Relaxed structures: amorphous Nb38Zr33Ti29 oxide

A learned potential made each cell by melting and quenching, and DFT then relaxed it at 0 K.

A cell of the glass, with its volume free (Nb12O68Ti9Zr10), relaxed in r2SCAN+rVV10:
99
Lattice="10.8277 0 0 0 10.8277 0 0 0 10.8277" pbc="T T T"
O 2.379 10.517 0.087
O 3.56 4.364 0.164
O 4.711 8.567 0.215
O 9.966 2.294 0.299
O 2.078 2.494 0.376
Zr 8.278 6.48 0.352
Nb 5.644 4.269 0.642
O 2.346 6.554 0.743
O 7.445 8.424 0.761
Ti 4.091 6.904 0.882
Ti 1.922 4.329 1.071
O 7.328 4.863 1.099
O 10.678 10.717 1.063
Ti 0.448 6.981 1.232
Nb 9.025 0.925 1.502
O 5.046 10.782 1.474
O 5.525 2.707 1.558
O 0.868 8.518 1.876
O 4.811 5.507 1.994
O 9.449 6.732 2.041
Zr 6.026 9.069 2.129
O 7.541 10.715 2.201
O 0.888 5.448 2.337
O 8.128 2.369 2.501
O 4.357 7.841 2.525
Zr 6.158 1.29 2.85
Ti 0.328 9.985 2.94
O 1.912 0.461 2.986
O 2.142 3.472 3.046
O 10.112 0.92 3.191
O 6.829 7.425 3.296
O 9.562 9.211 3.382
O 4.444 1.727 3.917
Nb 2.631 1.821 3.911
Zr 8.803 7.488 3.887
Nb 4.939 6.474 3.953
O 5.842 10.146 3.955
Nb 1.326 5.094 4.185
O 3.096 5.813 4.2
Zr 9.176 2.313 4.408
O 1.115 9.244 4.436
O 5.893 5.001 4.632
O 10.736 6.334 4.558
O 7.318 1.332 4.661
O 10.769 3.694 4.669
O 4.797 7.691 5.293
O 8.359 3.836 5.646
O 7.835 8.981 5.573
Nb 6.82 10.532 5.568
O 2.195 1.807 5.746
O 8.495 6.493 5.663
O 9.866 1.089 5.879
O 2.987 10.051 6.046
Zr 9.912 5.035 6.209
O 1.471 5.12 6.224
Ti 1.232 9.051 6.158
Ti 6.532 4.356 6.285
O 2.374 7.657 6.635
O 10.191 8.994 6.559
O 5.386 10.588 6.743
O 6.208 2.741 6.777
Zr 4.257 8.722 7.057
O 7.781 0.488 7.24
O 4.812 5.31 7.179
Nb 2.788 0.723 7.273
Zr 8.444 7.791 7.311
Nb 9.799 0.034 7.401
O 0.988 10.582 7.39
Nb 2.758 5.8 7.509
O 6.229 7.963 7.49
O 7.261 5.359 7.707
O 9.987 6.505 7.728
O 4.165 1.911 7.795
O 10.301 3.987 8.082
Zr 6.172 1.421 8.359
O 2.798 4.06 8.362
Nb 5.857 6.392 8.537
O 4.02 7.192 8.48
O 8.874 9.439 8.558
O 3.584 10.073 8.564
O 1.57 6.245 8.813
O 10.228 1.188 8.863
O 2.037 1.54 8.901
O 7.719 2.442 9.217
Ti 10.666 5.608 9.233
O 7.677 7.334 9.321
O 6.145 10.257 9.409
Ti 9.313 3.064 9.478
Nb 3.457 2.886 9.617
O 5.384 3.604 9.619
O 9.038 4.847 10.046
Ti 7.644 9.471 9.978
O 4.64 1.32 10.089
Zr 0.812 1.035 10.511
O 5.543 6.194 10.454
O 10.26 7.06 10.474
Nb 4.143 10.344 10.527
O 8.376 0.109 10.694
O 0.713 4.631 10.679

A cell of the glass, with its volume free (Nb12O70Ti9Zr11), relaxed in r2SCAN+rVV10:
102
Lattice="10.8079 0 0 0 10.8079 0 0 0 10.8079" pbc="T T T"
O 0.6 1.516 0.048
O 10.234 4.254 0.154
O 5.198 4.542 0.185
Nb 7.681 10.383 0.158
O 4.473 1.709 0.309
O 2.289 3.537 0.304
O 7.828 3.926 0.252
O 4.202 8.399 0.304
Ti 4.341 10.152 0.331
Zr 9.374 2.416 0.479
O 7.431 1.458 0.59
O 9.674 10.804 0.727
O 1.155 6.364 0.943
O 8.935 6.896 0.864
O 2.671 0.199 0.96
O 3.587 5.894 1.439
Nb 10.757 7.824 1.355
O 7.404 9.246 1.635
O 6.187 6.371 1.692
Zr 0.726 0.466 1.898
O 0.946 9.244 1.891
O 5.171 10.6 2.011
O 10.132 2.081 2.32
Ti 5.043 4.964 2.32
O 5.16 3.125 2.486
Nb 7.575 7.38 2.528
Zr 4 1.362 2.755
O 1.98 1.851 2.759
Ti 2.336 6.162 2.791
O 9.455 8.362 2.772
O 0.497 6.828 3.132
O 8.004 3.084 3.226
O 1.616 4.551 3.519
O 2.897 7.781 3.517
Zr 6.614 10.267 3.537
O 8.331 0.387 3.629
O 3.881 5.459 3.762
O 8.482 6.335 3.794
O 6.477 8.203 3.764
O 6.217 4.931 3.923
O 0.153 0.319 3.983
O 5.71 1.276 4.04
Ti 9.242 1.945 4.015
O 3.535 10.339 4.051
Ti 1.616 2.96 4.246
Nb 6.487 3.018 4.339
Nb 10.047 7.255 4.492
O 3.436 2.479 4.615
O 10.599 2.946 4.93
Nb 2.899 8.931 5.012
O 0.944 8.515 5.118
Zr 4.952 5.702 5.477
O 9.347 8.871 5.458
O 7.732 2.399 5.65
O 10.321 5.869 5.639
O 6.652 10.074 5.618
Nb 0.054 10.296 5.616
O 5.393 3.693 5.956
O 3.628 7.262 5.988
O 1.847 10.547 6.205
O 1.825 3.103 6.282
O 9.509 0.542 6.423
O 6.632 6.305 6.396
O 4.647 1.211 6.713
Nb 3.74 2.879 6.678
Zr 0.184 4.254 6.794
O 4.02 9.518 6.763
O 3.545 4.97 6.919
Ti 5.629 10.513 7.005
Zr 8.391 9.629 7.216
O 9.407 3.418 7.429
O 1.108 6.31 7.483
Ti 8.079 2.185 7.648
O 7.187 0.471 7.78
Ti 3.023 6.546 7.753
O 6.593 8.788 7.814
O 10.564 9.546 7.753
O 8.949 7.646 7.874
Ti 2.664 10.066 7.973
Nb 6.916 6.934 8.114
O 2.094 8.367 8.295
O 3.558 2.708 8.548
O 4.909 6.771 8.467
Nb 0.056 7.672 8.467
O 6.744 2.893 8.621
O 8.107 5.363 8.572
O 1.461 0.573 8.687
O 0.993 3.986 8.727
O 9.237 1.594 9.287
O 3.742 10.676 9.303
O 8.589 9.791 9.417
Zr 10.489 0.006 9.552
O 2.825 5.971 9.587
O 10.391 6.202 9.559
Zr 2.618 1.711 10.093
O 6.853 6.742 10.092
O 0.12 8.632 10.202
O 6.022 10.249 10.233
Nb 1.319 4.838 10.32
Nb 8.646 5.494 10.326
Zr 6.026 2.837 10.497
Zr 4.757 6.529 10.556

A cell of the glass, with its volume free (Nb12O68Ti9Zr10), relaxed in r2SCAN+rVV10:
99
Lattice="10.7613 0 0 0 10.7613 0 0 0 10.7613" pbc="T T T"
O 10.598 3.648 0.081
O 3.97 7.728 0.161
O 2.193 9.557 0.25
Ti 0.192 5.71 0.337
O 1.902 4.941 0.889
Zr 5.606 6.602 0.934
O 0.306 7.528 0.921
O 6.599 8.492 0.97
O 4.711 10.374 1.046
O 7.545 5.687 1.072
O 1.679 2.463 1.336
O 10.551 9.9 1.493
O 9.411 1.727 1.646
Nb 3.358 9.109 1.781
O 4.364 5.247 1.937
O 10.081 5.315 1.886
O 4.079 2.371 1.993
O 6.675 1.875 2.196
Zr 10.6 3.289 2.185
Nb 3.05 3.917 2.245
O 8.088 10.241 2.216
Nb 5.102 0.846 2.402
O 4.257 7.736 2.636
Nb 10.71 8.313 2.687
Ti 7.151 8.747 2.676
O 8.839 7.758 2.757
Ti 9.376 0.403 3.015
O 6.466 6.906 2.993
O 1.803 8.806 2.984
O 3.282 10.708 3.005
Zr 8.266 5.699 3.056
O 1.453 4.168 3.376
O 5.835 9.901 3.4
O 8.951 3.669 3.506
O 0.113 1.685 3.738
O 10.401 9.841 3.946
O 4.004 4.012 4.038
O 6.626 4.661 4.003
Zr 4.773 6.043 3.985
O 0.126 6.768 3.972
Zr 1.606 0.049 4.176
Zr 6.941 2.666 4.183
O 8.366 1.158 4.379
O 5.325 1.333 4.403
O 2.801 6.316 4.403
O 2.578 1.755 4.814
Nb 1.186 5.544 4.878
O 8.266 6.323 5.142
O 7.452 8.966 5.14
Ti 9.86 2.588 5.227
Ti 6.158 10.329 5.242
O 10.724 4.119 5.517
Nb 3.726 2.852 5.705
O 1.84 9.757 5.756
O 5.411 6.233 5.853
O 8.146 3.146 6.025
O 5.726 3.225 6.029
O 2.526 4.303 6.235
O 4.779 9.765 6.16
Zr 6.944 5.081 6.276
O 10.44 1.42 6.48
Nb 8.357 7.828 6.473
O 10.098 8.247 6.543
O 1.227 6.476 6.632
O 6.588 0.689 6.735
Zr 1.284 8.596 7.235
O 3.72 1.823 7.267
Ti 7.146 2.251 7.562
O 7.959 6.306 7.631
Zr 4.651 0.125 7.849
Nb 2.597 5.56 7.799
O 7.58 8.935 7.904
O 4.238 4.71 8.075
O 3.139 7.355 8.052
O 6.879 4.131 8.229
Ti 10.463 1.017 8.276
O 0.124 10.019 8.287
O 2.861 9.973 8.279
O 8.654 1.769 8.5
O 5.812 1.878 8.883
O 1.148 1.995 8.874
O 1.533 4.9 9.159
O 5.147 9.39 9.222
Ti 5.051 3.62 9.3
O 1.177 8.079 9.32
Ti 3.091 8.64 9.573
Nb 6.971 8.958 9.696
Nb 7.739 5.27 9.815
O 6.649 6.981 9.79
O 9.523 5.808 9.892
O 9.07 8.673 10.131
O 10.064 0.523 10.163
O 3.52 3.096 10.18
Nb 1.62 3.128 10.271
O 7.252 10.715 10.29
O 5.626 4.827 10.448
Nb 10.705 9.357 10.353
O 7.931 3.498 10.467
Zr 8.34 1.555 10.697

A cell of the glass, with its volume free (Nb12O68Ti9Zr10), relaxed in r2SCAN+rVV10:
99
Lattice="10.764 0 0 0 10.764 0 0 0 10.764" pbc="T T T"
O 6.368 1.938 0.105
O 0.94 5.573 0.124
O 5.399 5.906 0.08
O 0.867 10.328 0.124
Ti 5.514 0.276 0.245
Zr 4.509 7.7 0.173
O 8.054 6.202 0.3
O 4.277 3.661 0.521
Zr 8.448 1.653 0.74
Zr 9.606 4.747 0.672
O 6.979 10.081 0.669
O 10.224 2.732 0.911
O 9.277 8.822 0.877
O 2.096 2.549 0.975
Nb 7.638 8.056 1.022
Zr 6.153 4.372 1.194
O 3.457 9.435 1.157
O 8.019 3.683 1.45
O 0.948 7.916 1.527
O 3.454 6.756 1.834
O 5.723 8.077 1.824
Ti 0.089 9.48 1.819
O 9.771 0.51 1.941
O 5.03 0.709 2.003
Ti 0.635 1.724 1.988
Ti 3.419 3.211 2.116
Nb 1.364 6.171 2.14
O 10.507 5.378 2.417
O 1.467 10.744 2.566
O 5.324 3.247 2.735
O 7.588 1.354 2.79
O 8.086 7.288 2.773
O 2.538 4.551 2.898
O 5.926 5.734 2.948
Zr 3.457 10.563 2.917
Nb 4.638 7.051 3.302
O 3.191 1.91 3.418
O 0.522 2.476 3.506
O 10.094 9.371 3.522
Ti 6.004 1.783 3.589
Nb 8.834 0.019 3.786
O 1.5 7.006 3.828
O 4.065 8.938 3.932
O 7.253 9.849 4.036
Nb 7.632 6.558 4.487
O 4.981 0.461 4.593
O 6.028 7.743 4.649
Zr 2.179 3.014 4.865
O 6.761 2.733 4.967
O 8.736 5.048 4.97
O 3.741 6.492 4.982
O 0.938 4.598 5.168
Nb 5.725 9.59 5.258
O 9.114 0.773 5.37
O 6.357 5.405 5.582
Nb 1.872 7.312 5.651
O 8.378 7.674 5.715
O 1.901 1.377 5.846
O 1.818 9.098 5.822
O 3.61 3.833 6.009
Ti 10.354 5.045 6.126
Ti 7.435 3.827 6.207
O 0.039 6.915 6.195
O 6.907 10.291 6.598
Zr 4.512 5.423 6.66
Zr 1.051 0.02 6.931
O 9.304 3.666 6.872
O 4.896 8.987 6.924
O 10.073 9.739 7.062
O 2.605 6.52 7.278
O 7.379 2.192 7.436
Zr 9.384 7.918 7.54
Zr 8.602 0.467 7.679
O 10.439 1.417 7.653
O 6.172 4.298 7.671
O 0.546 4.818 7.848
O 8.194 6.332 8.17
O 5.249 6.649 8.245
Ti 10.499 3.218 8.388
Nb 6.091 9.396 8.384
O 2.237 10.202 8.374
O 8.049 9.232 8.462
O 4.472 2.547 8.664
O 0.139 7.345 8.794
O 6.142 0.42 8.905
Ti 6.277 2.561 8.871
O 1.399 2.571 9.107
O 2.944 4.771 9.238
Nb 6.697 5.89 9.173
Nb 1.624 6.284 9.152
O 8.686 1.144 9.62
O 9.483 3.99 9.601
Nb 3.04 2.967 9.834
O 4.669 9.449 9.781
O 6.808 4.09 9.925
O 2.635 7.724 9.921
O 6.568 7.914 9.97
Nb 2.533 10.059 10.209
O 3.521 0.891 10.421

A cell of the glass, with its volume free (Nb12O70Ti9Zr11), relaxed in r2SCAN+rVV10:
102
Lattice="10.9707 0 0 0 10.9707 0 0 0 10.9707" pbc="T T T"
O 7.373 2.156 0.061
O 5.359 4.984 0.052
O 8.272 7.555 0.068
Ti 8.42 0.669 0.228
Ti 5.619 3.109 0.204
O 2.912 7.058 0.178
Nb 6.868 6.243 0.51
O 5.726 8.04 0.531
Nb 1.927 8.6 0.534
O 10.312 2.957 0.557
O 1.548 1.239 1.03
O 8.236 5 0.956
O 0.45 5.329 0.959
O 3.352 9.804 1.008
O 7.418 10.359 1.067
Nb 5.391 9.54 1.459
O 9.656 0.476 1.741
Nb 9.925 4.697 1.869
O 5.702 3.033 2.035
O 0.894 8.379 2.061
Nb 0.211 1.73 2.207
O 6.185 6.259 2.273
O 1.559 3.415 2.742
O 4.854 0.182 2.877
O 9.979 3.186 2.96
O 4.354 8.309 2.966
O 6.591 9.145 3.018
Zr 8.405 10.212 3.13
O 9.776 6.001 3.23
O 7.229 0.972 3.424
Nb 5.415 1.942 3.486
O 0.884 0.927 3.668
Nb 5.126 6.744 3.739
Zr 0.146 7.576 3.738
O 3.893 5.445 3.884
O 9.185 8.378 3.878
O 3.868 2.78 4.14
Nb 2.351 3.975 4.249
O 1.299 5.803 4.317
O 9.456 0.371 4.431
O 6.701 3.006 4.636
Zr 5.404 9.898 4.625
O 6.841 5.94 4.706
O 0.711 9.359 4.714
O 7.34 10.144 5.248
O 5.39 0.917 5.423
Zr 7.826 1.208 5.398
Zr 8.552 6.955 5.362
O 5.366 7.91 5.37
O 3.45 10.291 5.399
O 1.43 2.843 5.476
Zr 0.068 1.134 5.566
O 9.545 2.555 5.569
Ti 6.895 4.378 5.823
O 10.561 7.057 5.816
O 2.467 7.681 5.986
Ti 1.871 9.415 6.007
O 8.612 5.052 6.255
Nb 1.372 6.158 6.312
O 2.68 4.828 6.357
O 1.735 0.322 6.803
Nb 3.949 0.666 6.854
O 0.168 4.628 6.924
O 5.606 4.769 6.947
O 9.931 0.07 6.963
O 7.618 2.758 7.007
O 7.618 7.587 7.032
Ti 9.604 3.583 7.093
O 5.242 9.823 7.11
O 3.521 2.384 7.173
Ti 5.755 8.056 7.215
O 0.01 2.229 7.647
Zr 1.8 3.363 7.716
O 0.909 9.082 7.666
O 5.824 1.172 7.908
O 4.602 7.095 8.111
O 1.388 6.507 8.276
Zr 0.216 10.932 8.47
O 9.618 6.576 8.576
Ti 0.05 7.806 8.71
O 3.748 10.969 8.707
Ti 7.33 2.245 8.789
Zr 5.015 5.226 8.811
O 6.594 8.849 8.939
O 9.043 3.183 8.954
O 9.604 9.084 9.043
Nb 5.789 10.576 9.004
O 3.124 4.632 9.148
O 6.062 3.407 9.246
Nb 8.244 7.715 9.159
O 7.557 0.364 9.364
O 1.528 1.579 9.355
O 0.686 4.075 9.439
O 6.851 6.226 9.449
Ti 10.669 2.566 9.841
O 9.984 0.757 9.998
Zr 1.634 5.682 10.243
O 1.469 9.961 10.21
O 0.525 7.514 10.426
Zr 2.911 0.613 10.638
O 5.2 10.775 10.792
O 4.111 2.257 10.881

A cell of the glass, with its volume free (Nb12O68Ti9Zr10), relaxed in r2SCAN+rVV10:
99
Lattice="10.985 0 0 0 10.985 0 0 0 10.985" pbc="T T T"
O 9.118 3.973 0.075
Ti 0.276 0.284 0.19
Zr 1.578 6.945 0.298
O 6.677 9.196 0.311
Ti 9.537 5.659 0.371
O 3.271 8.072 0.384
Zr 3.235 1.609 0.724
O 6.996 0.652 0.868
O 0.717 2.069 0.882
Nb 7.589 7.838 1.097
O 4.589 10.637 1.072
O 2.612 5.529 1.321
Nb 1.418 4.112 1.408
Nb 3.003 9.551 1.443
O 1.02 8.625 1.459
O 0.149 5.817 1.559
O 9.056 8.868 1.619
O 4.832 2.106 1.803
O 8.68 6.079 1.942
O 10.662 10.901 1.907
O 6.22 7.226 2.249
Ti 5.933 0.588 2.31
O 2.172 0.312 2.38
O 2.611 2.926 2.381
O 9.239 1.933 2.618
Ti 10.624 9.103 2.578
O 0.211 3.725 2.902
Zr 0.335 1.619 3.054
O 3.183 9.057 3.192
O 5.377 4.39 3.529
Zr 10.046 5.492 3.461
O 6.498 1.952 3.61
O 10.117 7.634 3.587
O 6.542 10.343 3.592
O 4.367 0.552 3.755
Zr 4.286 2.772 3.792
Nb 5.781 6.202 3.829
O 8.622 4.129 3.89
Nb 8.322 2.319 4.137
O 1.094 6.11 4.103
O 0.506 9.798 4.256
Zr 2.519 10.612 4.434
O 4.128 6.712 4.59
O 1.743 1.556 4.666
O 9.994 1.159 4.751
O 2.931 4.021 4.976
O 7.038 6.349 5
Ti 2.533 5.988 5.092
Nb 5.755 0.091 5.18
Zr 10.873 7.735 5.498
O 9.925 5.909 5.574
O 7.507 0.923 5.66
O 4.718 1.985 5.725
O 0.11 3.448 5.71
O 9.489 9.185 5.843
O 1.932 7.797 5.91
O 3.918 10.294 5.871
Ti 10.286 10.738 5.912
O 8.26 3.137 6.145
O 6.155 9.281 6.077
Nb 1.8 3.225 6.351
O 1.948 5.427 6.806
O 0.908 10.362 6.836
Zr 9.666 4.361 6.925
O 2.231 1.564 7.22
O 5.842 0.397 7.332
Nb 4.896 9.347 7.433
O 9.457 0.425 7.496
Nb 7.531 1.801 7.475
O 3.983 7.697 7.511
O 0.043 7.48 7.636
Zr 4.324 1.744 7.761
Nb 2.097 7.342 7.828
O 6.152 2.826 8.002
O 3.31 3.611 7.982
O 0.577 3.729 8.179
O 9.1 5.723 8.297
O 3.52 10.74 8.292
O 8.981 2.861 8.437
Nb 1.643 10.831 8.529
O 8.665 8.926 8.811
Ti 9.596 7.329 8.891
O 1.966 8.816 8.904
O 5.64 9.433 9.136
Ti 9.209 10.606 9.099
O 7.486 0.551 9.217
Ti 2.129 4.246 9.215
O 0.937 1.381 9.403
O 2.3 6.115 9.393
O 10.955 10.067 9.669
Zr 10.314 2.83 9.908
O 4.712 1.248 10.002
O 10.715 6.992 10.312
Nb 6.053 10.903 10.356
O 9.634 0.974 10.514
O 0.616 4.427 10.579
O 8.218 6.854 10.563
O 2.811 3.331 10.693
O 2.187 10.817 10.891
